Relaxed structures from a DFT study of an O vacancy in amorphous InGaZnO4 of low density (4.75 g/cm³)

They can include metastable forms and reference structures, such as a clean host or a free molecule. Learned potentials proposed many of the starting structures, and made any amorphous part.

A periodic cell (Ga24In24O95Zn24, charge +2), relaxed in r2SCAN:
167
Lattice="13.9776 0 0 0 13.9776 0 0 0 13.9776" pbc="T T T"
O 2.087 1.273 0
Zn 8.725 12.481 0.035
O 10.397 6.13 0.061
O 10.66 12.277 0.21
O 12.734 3.239 0.257
O 1.679 6.743 0.32
O 13.216 0.376 0.424
In 13.911 5.08 0.369
Ga 8.716 5.643 0.671
O 10.376 9.001 0.767
In 11.657 10.644 1.148
O 7.818 7.109 1.205
O 12.966 7.097 1.226
Ga 11.141 7.383 1.218
In 5.615 7.398 1.256
O 6.376 9.293 1.321
O 7.945 11.386 1.339
Ga 12.885 1.864 1.519
O 4.728 0.721 1.577
In 8.45 9.134 1.563
In 0.913 12.076 1.557
O 4.519 11.478 1.74
Zn 10.152 3.153 1.814
O 5.874 3.655 1.808
O 3.732 8.28 1.855
O 1.663 10.202 1.917
Ga 2.212 7.235 2.025
Ga 6.269 10.994 2.012
Zn 1.862 1.282 2.084
O 12.922 12.1 2.141
O 8.93 4.582 2.306
Ga 3.462 10.053 2.271
O 2.944 2.843 2.409
O 0.229 4.836 2.389
O 2.095 13.436 2.442
Ga 4.742 2.356 2.466
Zn 3.977 13.195 2.642
O 11.497 2.245 2.702
O 0.2 1.99 2.76
O 2.875 5.673 2.753
Zn 6.945 4.671 3.037
O 10.926 6.869 2.97
Ga 1.854 4.124 3.141
O 5.773 6.303 3.052
O 11.803 9.9 3.189
O 1 7.727 3.312
In 13.206 6.468 3.392
O 8.961 9.312 3.586
Zn 1.168 9.578 3.821
Ga 12.615 11.43 3.829
O 6.294 10.761 3.877
Ga 4.205 5.905 3.985
O 3.293 10.041 4.142
O 5.423 2.147 4.156
In 13.079 3.057 4.245
In 9.785 5.22 4.228
In 10.851 8.501 4.416
O 11.979 4.836 4.498
O 4.479 13.102 4.475
O 1.002 3.834 4.737
Ga 7.806 10.165 4.731
O 0.163 10.954 4.689
O 7.534 5.399 4.786
Zn 6.509 7.152 4.817
O 11.485 12.449 4.84
Zn 5.608 0.471 5.008
O 3.677 4.45 4.964
O 12.759 7.463 5.23
In 4.693 11.223 5.238
O 4.58 7.132 5.269
Zn 11.719 0.171 5.417
Zn 3.442 8.557 5.472
Zn 5.028 3.323 5.576
O 10.063 6.814 5.558
O 9.458 3.663 5.716
O 7.246 8.684 5.75
O 8.401 11.673 5.655
O 12.615 1.74 5.807
Zn 2.078 4.684 6.048
Zn 10.291 11.463 5.985
Zn 11.836 5.892 6.186
O 6.977 0.542 6.286
O 1.682 8.867 6.291
O 10.329 9.509 6.253
Zn 0.282 10.663 6.516
In 7.769 4.438 6.715
Zn 9.76 2.215 6.841
In 8.838 7.979 6.822
Ga 7.431 12.781 6.78
O 0.439 5.63 6.931
In 0.131 7.648 6.872
O 4.117 9.845 6.874
O 5.849 11.884 6.928
O 10.624 0.543 7.144
O 6.006 3.443 7.14
O 13.177 9.371 7.614
O 1.568 11.333 7.738
O 8.308 6.127 7.777
O 10.844 11.769 7.849
In 12.482 1.544 7.913
O 2.569 4.395 7.922
Ga 2.546 9.707 7.888
In 6.556 1.528 8.12
O 11.54 5.765 8.061
O 4.414 1.387 8.238
O 8.371 2.751 8.248
In 11.189 9.727 8.309
Zn 4.914 11.092 8.267
Zn 3.616 3.014 8.43
Ga 0.821 4.542 8.408
O 8.139 13.288 8.377
Ga 9.931 13.261 8.425
O 0.079 2.813 8.647
O 9.866 8.134 8.695
Ga 9.874 6.263 8.758
O 11.082 2.774 8.893
O 13.464 0.044 8.956
O 1.552 8.632 9.072
O 3.53 10.732 9.423
Ga 2.157 12 9.39
Zn 0.018 9.804 9.496
Ga 9.416 3.22 9.694
In 12.087 4.438 9.654
O 2.637 13.707 9.716
In 1.068 1.188 9.759
O 13.949 5.336 9.809
O 12.216 10.414 10.012
Ga 4.156 0.821 10.114
O 6.07 0.859 10.068
O 9.876 4.997 10.088
In 12.492 12.507 10.087
O 10.651 13.572 10.069
O 2.885 2.316 10.315
O 0.656 11.556 10.354
Zn 2.114 8.133 10.811
O 8.937 2.351 11.231
Zn 9.658 0.433 11.471
Zn 0.736 5.675 11.479
O 2.533 6.472 11.529
O 11.819 3.988 11.696
O 0.619 1.391 11.769
In 6.532 0.623 12.041
O 0.99 9.11 12.02
O 4.446 0.411 12.086
O 12.898 12.689 12.158
In 2.297 2.689 12.36
In 0.293 11.053 12.382
O 11.134 0.954 12.647
Zn 11.46 5.616 12.587
O 13.243 6.377 12.647
O 8.245 13.603 12.572
Ga 8.385 3.124 12.843
Ga 11.5 2.704 12.946
O 3.867 3.941 12.867
O 1.339 4.456 12.933
O 6.739 2.372 13.115
Ga 3.058 5.694 13.127
Ga 0.707 0.228 13.18
O 7.726 4.801 13.354
O 1.328 12.493 13.508
Ga 11.845 13.454 13.454
In 0.1 8.131 13.636
In 5.695 4.17 13.767
Zn 3.905 0.541 13.878
O 9.902 3.106 13.885
O 4.753 6.128 13.873
O 13.231 10.024 13.922

A periodic cell (Ga24In24O95Zn24, charge +2), relaxed in HSE06:
167
Lattice="13.9776 0 0 0 13.9776 0 0 0 13.9776" pbc="T T T"
O 2.099 1.277 0
Zn 8.732 12.475 0.024
O 10.383 6.146 0.058
O 10.672 12.29 0.219
O 12.708 3.268 0.252
O 1.685 6.729 0.321
O 13.212 0.408 0.433
In 13.917 5.09 0.352
Ga 8.711 5.646 0.663
O 10.366 9.008 0.768
In 11.662 10.643 1.131
O 7.808 7.106 1.197
O 12.958 7.094 1.201
Ga 11.138 7.394 1.208
In 5.606 7.395 1.254
O 6.37 9.281 1.295
O 7.928 11.37 1.312
Ga 12.875 1.9 1.518
In 8.439 9.128 1.545
O 4.719 0.723 1.573
In 0.938 12.11 1.597
O 4.516 11.471 1.743
Zn 10.121 3.124 1.817
O 5.877 3.639 1.79
O 3.721 8.277 1.849
O 1.671 10.234 1.92
Ga 2.209 7.223 2.025
Ga 6.262 10.977 1.993
Zn 1.862 1.302 2.097
O 12.946 12.074 2.129
O 8.938 4.591 2.307
Ga 3.463 10.046 2.275
O 2.953 2.853 2.435
O 0.238 4.865 2.364
Ga 4.747 2.35 2.466
O 2.101 13.462 2.489
O 0.196 2.038 2.748
O 11.488 2.238 2.701
Zn 3.989 13.198 2.654
O 2.86 5.679 2.784
Zn 6.948 4.681 3.014
O 5.756 6.293 3.041
O 10.947 6.873 2.957
Ga 1.836 4.127 3.136
O 11.783 9.91 3.171
O 0.977 7.736 3.28
In 13.194 6.463 3.366
O 8.952 9.302 3.56
Zn 1.158 9.586 3.787
Ga 12.607 11.426 3.818
O 6.287 10.734 3.857
Ga 4.201 5.905 3.995
O 3.302 10.037 4.145
O 5.426 2.136 4.155
In 9.787 5.207 4.227
In 13.074 3.042 4.27
In 10.844 8.496 4.385
O 11.968 4.814 4.482
O 4.518 13.087 4.48
O 0.986 3.845 4.73
Ga 7.806 10.161 4.707
O 0.142 10.93 4.691
O 7.541 5.401 4.772
Zn 6.507 7.145 4.822
O 11.483 12.453 4.816
Zn 5.639 0.468 5.015
O 3.678 4.468 4.993
O 12.757 7.444 5.2
In 4.709 11.213 5.232
O 4.583 7.143 5.258
Zn 11.707 0.164 5.438
O 10.064 6.808 5.533
Zn 3.443 8.566 5.493
Zn 5.022 3.322 5.568
O 8.393 11.675 5.618
O 9.447 3.651 5.711
O 7.269 8.683 5.736
O 12.621 1.729 5.824
Zn 10.28 11.452 5.949
Zn 2.064 4.664 6.059
Zn 11.834 5.881 6.175
O 10.345 9.494 6.219
O 6.964 0.518 6.35
O 1.688 8.845 6.333
Zn 0.304 10.646 6.516
In 7.784 4.459 6.696
In 0.118 7.637 6.823
In 8.859 7.99 6.795
Ga 7.44 12.749 6.801
Zn 9.733 2.199 6.852
O 0.377 5.622 6.932
O 4.104 9.852 6.887
O 5.864 11.844 6.915
O 6.041 3.466 7.107
O 10.633 0.542 7.168
O 13.183 9.336 7.606
O 8.301 6.15 7.75
O 1.544 11.304 7.793
O 10.872 11.745 7.797
In 12.488 1.544 7.93
O 2.529 4.44 7.942
Ga 2.555 9.698 7.923
In 6.512 1.587 8.115
O 11.509 5.769 8.057
O 4.395 1.476 8.268
O 8.364 2.745 8.253
In 11.207 9.731 8.287
Zn 4.952 11.056 8.275
Ga 0.771 4.53 8.396
O 8.185 13.156 8.389
Ga 9.966 13.21 8.426
Zn 3.563 3.082 8.541
O 0.128 2.764 8.605
Ga 9.851 6.283 8.745
O 9.868 8.155 8.671
O 11.093 2.782 8.91
O 13.453 0.048 8.99
O 1.589 8.661 9.139
O 3.557 10.75 9.439
Ga 2.175 11.996 9.422
Zn 0.042 9.836 9.462
Ga 9.408 3.217 9.69
In 12.027 4.472 9.67
O 2.642 13.717 9.693
In 1.069 1.177 9.769
O 13.911 5.274 9.822
O 6.071 0.84 10.039
O 12.239 10.436 9.974
Ga 4.157 0.824 10.115
O 9.837 5.005 10.061
In 12.519 12.51 10.133
O 10.664 13.523 10.076
O 2.881 2.312 10.357
O 0.685 11.559 10.406
Zn 2.178 8.194 10.879
O 8.942 2.35 11.226
Zn 9.671 0.422 11.464
Zn 0.746 5.688 11.457
O 2.54 6.48 11.528
O 11.756 4.016 11.705
O 0.637 1.379 11.775
In 6.542 0.615 12.007
O 4.473 0.381 12.073
O 1.113 9.149 12.146
O 12.919 12.687 12.193
In 2.28 2.7 12.378
In 0.329 11.057 12.427
O 11.148 0.962 12.637
Zn 11.47 5.661 12.59
O 13.258 6.399 12.635
O 8.239 13.602 12.558
Ga 8.37 3.116 12.833
Ga 11.472 2.72 12.947
O 3.85 3.946 12.89
O 1.323 4.458 12.918
O 6.718 2.375 13.064
Ga 3.062 5.704 13.122
Ga 0.704 0.238 13.199
O 7.719 4.787 13.362
Ga 11.853 13.471 13.465
In 0.11 8.13 13.643
O 1.326 12.511 13.551
In 5.687 4.165 13.759
Zn 3.912 0.528 13.862
O 9.871 3.07 13.891
O 4.761 6.128 13.866
O 13.19 9.996 13.88

A periodic cell (Ga24In24O95Zn24, charge +2), relaxed in r2SCAN:
167
Lattice="13.9776 0 0 0 13.9776 0 0 0 13.9776" pbc="T T T"
In 5.954 4.137 0.087
In 0.801 4.341 0.13
O 1.707 2.251 0.18
O 13.351 10.509 0.338
O 10.484 12.722 0.283
O 13.245 0.128 0.369
O 2.441 5.765 0.529
O 10.175 9.681 0.662
Ga 10.664 7.89 0.822
O 10.987 5.058 0.913
O 8.909 7.296 0.914
Ga 9.15 5.446 1.067
O 7.556 11.484 1.131
In 11.537 11.123 1.171
Zn 11.532 3.221 1.265
In 5.195 7.507 1.436
In 0.703 12.187 1.377
O 6.272 9.21 1.544
In 8.324 9.405 1.471
O 3.31 8.408 1.645
Ga 2.025 7.063 1.749
Zn 2.284 1.394 1.809
O 0.307 7.755 1.834
O 4.228 11.524 1.923
O 4.175 0.846 1.974
Ga 5.997 11.021 2.022
O 5.781 3.618 2.093
O 0.22 4.729 2.16
O 1.357 10.488 2.346
O 1.063 0.05 2.379
O 12.76 12.586 2.431
O 12.39 2.14 2.532
O 2.859 3.144 2.508
O 11.332 7.365 2.467
Ga 3.109 10.099 2.491
Ga 13.221 0.459 2.643
O 8.615 4.917 2.758
Ga 4.57 2.446 2.858
In 12.998 6.247 3.013
O 11.994 10.101 3.043
Zn 4.063 13.255 2.959
O 5.453 6.418 3.175
Ga 1.73 4.311 3.266
Zn 6.748 4.776 3.284
Zn 0.016 9.329 3.32
O 2.276 6.172 3.367
O 8.962 9.581 3.461
O 6.222 10.998 3.871
Ga 12.534 11.621 4.022
In 10.866 8.628 4.102
Ga 3.927 6.047 4.223
O 3.561 9.835 4.224
In 9.887 5.102 4.346
O 11.993 4.826 4.429
In 12.925 2.823 4.473
O 13.242 7.747 4.527
O 13.093 0.712 4.565
O 5.021 2.136 4.582
Ga 7.684 10.201 4.624
O 0.811 3.658 4.714
O 13.948 10.81 4.759
O 11.175 12.471 4.822
O 4.049 13.079 4.815
O 3.463 4.461 4.98
O 9.947 6.988 5.074
O 6.573 5.11 5.22
Zn 6.233 7.097 5.199
In 4.633 11.191 5.365
Zn 11.695 0.093 5.631
O 4.371 7.078 5.635
Zn 3.263 8.561 5.611
O 7.199 8.684 5.622
Zn 4.833 0.596 5.739
Zn 5.103 3.691 5.662
O 9.216 3.741 5.741
O 8.226 11.593 5.725
Zn 10.102 11.404 5.925
O 10.439 9.489 6.041
Zn 1.885 4.41 6.098
O 6.736 0.52 6.209
O 12.072 2.883 6.481
Zn 12.236 4.854 6.52
In 13.873 7.479 6.53
Zn 0.34 10.412 6.5
In 8.918 8.025 6.553
O 1.602 8.655 6.553
Ga 7.283 12.821 6.699
Zn 10.027 2.451 6.828
In 7.608 4.4 6.94
O 0.171 5.436 6.939
O 4.01 9.81 7.038
O 5.752 11.873 7.045
O 10.741 0.641 7.21
O 5.799 3.45 7.516
O 8.298 6.223 7.54
O 13.102 9.116 7.544
O 4.412 1.198 7.76
O 10.65 11.745 7.76
O 2.486 4.321 7.907
O 1.423 11.118 7.887
O 11.474 5.776 8.03
In 6.71 1.422 8.101
Ga 2.493 9.535 8.094
Zn 3.907 3.115 8.237
In 11.178 9.724 8.156
O 8.082 13.504 8.236
In 12.416 1.7 8.263
O 8.447 2.781 8.266
Zn 4.836 11.048 8.38
Ga 9.87 13.281 8.35
O 9.801 8.196 8.495
Ga 0.807 4.548 8.577
Ga 9.781 6.346 8.633
O 0.144 2.822 8.872
O 13.433 0.122 9.131
O 11.138 2.911 9.338
O 1.539 8.663 9.411
Zn 13.937 9.755 9.435
Ga 2.072 11.908 9.44
Ga 4.104 0.738 9.556
O 3.496 10.73 9.593
O 2.615 13.629 9.674
Ga 9.372 3.332 9.801
O 12.207 10.443 9.804
In 1.115 1.224 9.875
In 11.965 4.792 9.878
O 13.943 5.523 9.872
O 5.893 0.84 10.027
O 3.087 2.266 10.015
O 9.67 5.15 9.999
O 10.53 13.515 10.009
In 12.416 12.504 10.116
O 0.597 11.599 10.457
Zn 2.073 8.266 11.164
O 8.933 2.417 11.323
Zn 9.576 0.461 11.405
Zn 0.985 5.695 11.502
O 2.765 6.614 11.678
O 1.17 0.911 11.939
O 11.592 4.371 11.86
In 6.261 0.756 12.091
O 11.44 0.954 12.09
O 1.462 3.962 12.135
In 2.953 2.548 12.218
O 12.516 12.307 12.172
O 4.13 0.682 12.269
O 0.829 9.121 12.327
In 0.258 11.134 12.457
O 8.06 13.725 12.469
Ga 11.477 2.708 12.591
Zn 2.643 13.578 12.652
O 4.288 4.024 12.808
Ga 3.608 5.748 13.042
Ga 8.553 2.954 13.108
Zn 11.963 5.682 13.228
O 13.906 6.1 13.172
O 6.815 2.343 13.262
Ga 11.81 13.572 13.283
O 11.745 7.623 13.398
Ga 0.202 1.441 13.454
O 1.706 12.252 13.513
O 13.023 2.905 13.681
O 8.046 4.607 13.821
In 13.697 8.217 13.795
O 10.149 2.559 13.909
O 5.245 6.22 13.859
Zn 8.551 12.654 13.974

A periodic cell (Ga24In24O95Zn24, charge +2), relaxed in HSE06:
167
Lattice="13.9776 0 0 0 13.9776 0 0 0 13.9776" pbc="T T T"
In 5.951 4.135 0.073
In 0.8 4.35 0.126
O 1.696 2.26 0.192
O 10.487 12.703 0.279
O 13.234 0.145 0.365
O 13.348 10.532 0.35
O 2.435 5.775 0.511
O 10.18 9.668 0.676
Ga 10.674 7.879 0.821
O 10.978 5.059 0.897
O 8.923 7.289 0.915
Ga 9.15 5.438 1.064
O 7.546 11.463 1.117
In 11.535 11.114 1.169
Zn 11.526 3.216 1.264
In 5.189 7.498 1.425
In 8.318 9.394 1.438
In 0.689 12.181 1.395
O 6.276 9.19 1.498
Ga 2.028 7.059 1.744
O 3.319 8.402 1.675
Zn 2.281 1.396 1.819
O 0.315 7.748 1.806
O 4.232 11.505 1.919
O 4.171 0.846 1.982
Ga 5.994 10.988 2.006
O 5.782 3.617 2.071
O 0.224 4.749 2.152
O 1.049 0.048 2.372
O 1.355 10.491 2.354
O 12.751 12.593 2.438
O 12.392 2.146 2.545
O 2.859 3.137 2.533
O 11.36 7.38 2.467
Ga 3.102 10.099 2.504
Ga 13.218 0.463 2.657
Ga 4.577 2.446 2.848
O 8.635 4.911 2.761
Zn 4.08 13.24 2.946
In 13.009 6.254 3.026
O 11.969 10.108 3.05
O 5.457 6.408 3.152
Ga 1.725 4.315 3.257
Zn 6.76 4.771 3.269
O 2.296 6.158 3.35
Zn 0.012 9.33 3.333
O 8.924 9.571 3.432
O 6.196 10.949 3.857
Ga 12.521 11.622 4.021
In 10.801 8.643 4.061
Ga 3.94 6.042 4.205
O 3.525 9.878 4.25
O 11.984 4.825 4.427
In 9.886 5.094 4.358
In 12.928 2.829 4.48
O 13.326 7.719 4.519
O 13.087 0.728 4.571
O 5.047 2.152 4.566
Ga 7.668 10.194 4.618
O 0.804 3.675 4.707
O 13.928 10.817 4.766
O 11.178 12.47 4.837
O 4.071 13.082 4.809
O 3.479 4.475 4.993
O 9.929 6.992 5.043
O 6.593 5.112 5.216
Zn 6.24 7.094 5.207
In 4.634 11.204 5.368
Zn 11.69 0.095 5.635
O 4.376 7.096 5.598
Zn 3.272 8.578 5.621
O 7.225 8.677 5.626
Zn 4.84 0.615 5.722
Zn 5.122 3.7 5.656
O 8.206 11.62 5.672
O 9.228 3.757 5.77
Zn 10.074 11.399 5.909
O 10.431 9.482 6.01
Zn 1.895 4.409 6.093
O 6.729 0.522 6.231
O 12.085 2.876 6.485
Zn 12.237 4.849 6.532
In 13.899 7.483 6.523
In 8.937 8.017 6.546
Zn 0.356 10.407 6.496
O 1.614 8.656 6.575
Ga 7.282 12.822 6.699
Zn 10.037 2.466 6.872
In 7.611 4.411 6.946
O 0.161 5.449 6.948
O 5.767 11.852 7.039
O 4.012 9.812 7.054
O 10.759 0.639 7.234
O 5.809 3.469 7.519
O 8.301 6.23 7.542
O 13.097 9.102 7.526
O 4.417 1.229 7.764
O 10.585 11.714 7.75
O 2.475 4.321 7.91
O 1.41 11.104 7.92
O 11.454 5.766 8.043
In 6.701 1.431 8.105
Ga 2.502 9.537 8.111
In 11.185 9.73 8.137
O 8.088 13.507 8.226
In 12.426 1.701 8.271
O 8.427 2.789 8.28
Zn 3.917 3.145 8.267
Zn 4.878 11.008 8.391
Ga 9.871 13.269 8.357
O 9.815 8.203 8.479
Ga 0.795 4.533 8.569
Ga 9.773 6.356 8.645
O 0.163 2.794 8.855
O 13.419 0.132 9.166
O 11.121 2.928 9.293
O 1.555 8.677 9.432
Zn 13.955 9.782 9.409
Ga 4.098 0.748 9.54
Ga 2.084 11.907 9.458
O 3.515 10.746 9.601
O 2.612 13.637 9.644
Ga 9.363 3.342 9.806
O 12.223 10.476 9.758
In 1.119 1.215 9.885
In 11.945 4.792 9.876
O 13.926 5.478 9.875
O 5.882 0.835 10.027
O 3.087 2.263 10.032
O 9.653 5.158 10.005
O 10.522 13.481 10.018
In 12.419 12.511 10.142
O 0.621 11.603 10.49
Zn 2.095 8.294 11.188
O 8.948 2.421 11.324
Zn 9.561 0.447 11.405
Zn 0.989 5.683 11.493
O 2.764 6.618 11.672
O 11.578 4.35 11.843
O 1.179 0.928 11.947
In 6.245 0.755 12.09
O 11.413 0.943 12.107
In 2.958 2.547 12.226
O 1.489 3.968 12.157
O 12.53 12.304 12.181
O 4.131 0.689 12.302
O 0.843 9.129 12.366
In 0.269 11.135 12.48
O 8.029 13.716 12.464
Ga 11.463 2.697 12.596
Zn 2.641 13.585 12.681
O 4.294 4.023 12.801
Ga 3.604 5.742 13.028
Ga 8.547 2.958 13.101
O 6.811 2.35 13.233
Zn 11.952 5.672 13.211
O 13.896 6.087 13.158
Ga 11.812 13.564 13.289
O 11.753 7.624 13.397
Ga 0.2 1.452 13.462
O 1.696 12.26 13.54
O 13.016 2.91 13.669
O 8.037 4.603 13.825
In 13.702 8.191 13.785
O 10.136 2.564 13.91
O 5.235 6.216 13.855
Zn 8.546 12.647 13.969

A periodic cell (Ga24In24O95Zn24, charge +2), relaxed in r2SCAN:
167
Lattice="13.9776 0 0 0 13.9776 0 0 0 13.9776" pbc="T T T"
O 2.04 1.43 0.047
O 9.857 3.056 0.028
O 12.948 7.09 0.006
O 13.262 10.264 0.043
In 13.796 5.152 0.056
Zn 8.66 12.553 0.096
O 1.863 6.636 0.248
O 12.69 3.302 0.31
In 0.537 8.599 0.322
O 10.607 12.416 0.259
O 13.182 0.5 0.522
O 10.399 9.058 0.652
Ga 11.279 7.405 0.752
Ga 8.68 5.647 0.856
O 6.396 9.291 1.148
In 11.594 10.762 1.119
O 7.874 11.408 1.344
O 7.838 7.105 1.476
In 5.649 7.431 1.468
In 8.472 9.163 1.484
O 4.616 0.73 1.597
Ga 12.925 2.012 1.616
In 0.849 12.06 1.572
O 1.599 10.133 1.659
O 5.819 3.691 1.845
O 4.419 11.37 1.773
Zn 10.142 3.09 1.918
Ga 2.232 7.023 2.027
O 3.666 8.19 1.995
Ga 6.187 10.922 1.974
Zn 1.894 1.225 2.127
O 0.2 4.914 2.08
O 12.862 12.219 2.184
O 0.558 7.757 2.437
Ga 3.291 9.985 2.372
Ga 4.713 2.361 2.508
O 2.913 2.836 2.494
O 8.914 4.55 2.456
O 11.327 6.927 2.544
O 2.04 13.386 2.511
Zn 3.941 13.127 2.617
O 0.304 2.207 2.798
O 11.538 2.266 2.841
Ga 1.522 3.926 3.01
O 2.566 5.638 3.121
O 12.017 9.839 3.077
Zn 6.856 4.63 3.192
O 5.645 6.253 3.177
In 13.142 6.171 3.371
O 9.051 9.421 3.483
Zn 0.049 9.136 3.663
O 6.24 10.553 3.823
Ga 12.577 11.491 3.834
O 5.58 2.138 4.104
Ga 4.09 5.794 4.133
In 10.87 8.422 4.161
O 3.264 10.073 4.202
In 9.934 4.976 4.327
O 4.555 13.05 4.415
O 12.026 4.784 4.545
In 12.963 2.725 4.638
O 0.112 10.808 4.604
O 0.761 3.959 4.703
Ga 7.77 10.025 4.672
O 13.055 7.713 4.826
O 11.324 12.326 4.809
Zn 5.609 0.468 4.955
O 3.818 4.249 5.044
O 6.832 5.08 5.134
O 9.912 6.823 5.138
Zn 6.283 7.034 5.079
In 4.708 11.179 5.222
O 4.351 7.09 5.385
Zn 5.467 3.449 5.478
O 9.118 3.527 5.538
Zn 3.293 8.606 5.474
O 8.274 11.554 5.629
O 7.306 8.533 5.716
Zn 11.839 13.832 5.698
O 13.253 1.018 5.843
Zn 2.139 4.287 5.896
Zn 10.149 11.305 5.91
O 10.424 9.373 6.122
O 6.95 0.508 6.26
Zn 0.446 10.532 6.407
O 1.621 8.739 6.484
O 11.807 3.091 6.555
Zn 12.187 4.958 6.628
In 8.995 7.861 6.707
Ga 7.395 12.744 6.74
Zn 9.946 2.32 6.751
In 13.914 7.576 6.766
In 7.744 4.341 6.923
O 0.124 5.538 6.929
O 4.036 9.832 6.936
O 5.808 11.859 6.922
O 10.665 0.547 7.199
O 5.93 3.345 7.359
O 13.139 9.315 7.565
O 8.526 6.05 7.73
O 2.568 4.267 7.755
O 10.591 11.715 7.763
In 12.521 1.624 7.894
O 1.439 11.207 7.88
Ga 2.534 9.623 8.033
Zn 3.991 3.096 8.071
In 6.634 1.366 8.178
O 4.427 1.312 8.274
O 8.528 2.77 8.284
Ga 0.884 4.561 8.342
In 11.187 9.764 8.258
Zn 4.859 11.108 8.269
O 8.069 13.372 8.34
O 11.578 5.553 8.4
Ga 9.884 13.279 8.426
O 9.964 8.09 8.636
O 0.044 2.945 8.835
Ga 9.953 6.244 8.899
O 13.444 0.146 9.06
O 1.564 8.715 9.345
O 11.208 2.678 9.427
Zn 0.025 9.953 9.358
Ga 2.15 12.039 9.438
O 3.526 10.782 9.49
O 2.612 13.751 9.748
In 1.076 1.244 9.848
Ga 9.49 3.224 9.811
O 0.185 5.496 9.763
In 12.438 4.269 9.93
O 12.234 10.554 9.896
Ga 4.124 0.924 10.135
O 10.55 13.487 10.112
O 6.067 0.975 10.155
In 12.491 12.621 10.189
O 9.55 5.109 10.342
O 2.863 2.369 10.429
O 0.664 11.62 10.445
Zn 1.402 5.772 11.099
Zn 2.22 8.5 11.101
O 8.892 2.4 11.348
Zn 9.659 0.494 11.49
O 2.911 6.752 11.536
O 0.525 1.486 11.832
O 11.746 4.284 11.919
O 4.412 0.402 12.114
In 6.477 0.619 12.108
Zn 10.165 5.425 12.132
O 12.881 12.764 12.255
In 2.19 2.842 12.393
O 0.926 4.51 12.459
O 1.371 9.341 12.531
In 0.373 11.181 12.452
O 11.165 1.059 12.617
O 8.237 13.712 12.651
Ga 11.469 2.809 13.001
Ga 8.31 3.053 12.994
O 3.69 4.158 13.055
O 6.623 2.39 13.195
Ga 3.312 6.01 13.18
Ga 0.657 0.359 13.256
O 7.749 4.785 13.473
Ga 11.825 13.584 13.519
O 1.346 12.66 13.582
In 5.652 4.203 13.825
Zn 3.817 0.588 13.872
O 10.178 6.166 13.86
O 4.994 6.251 13.898
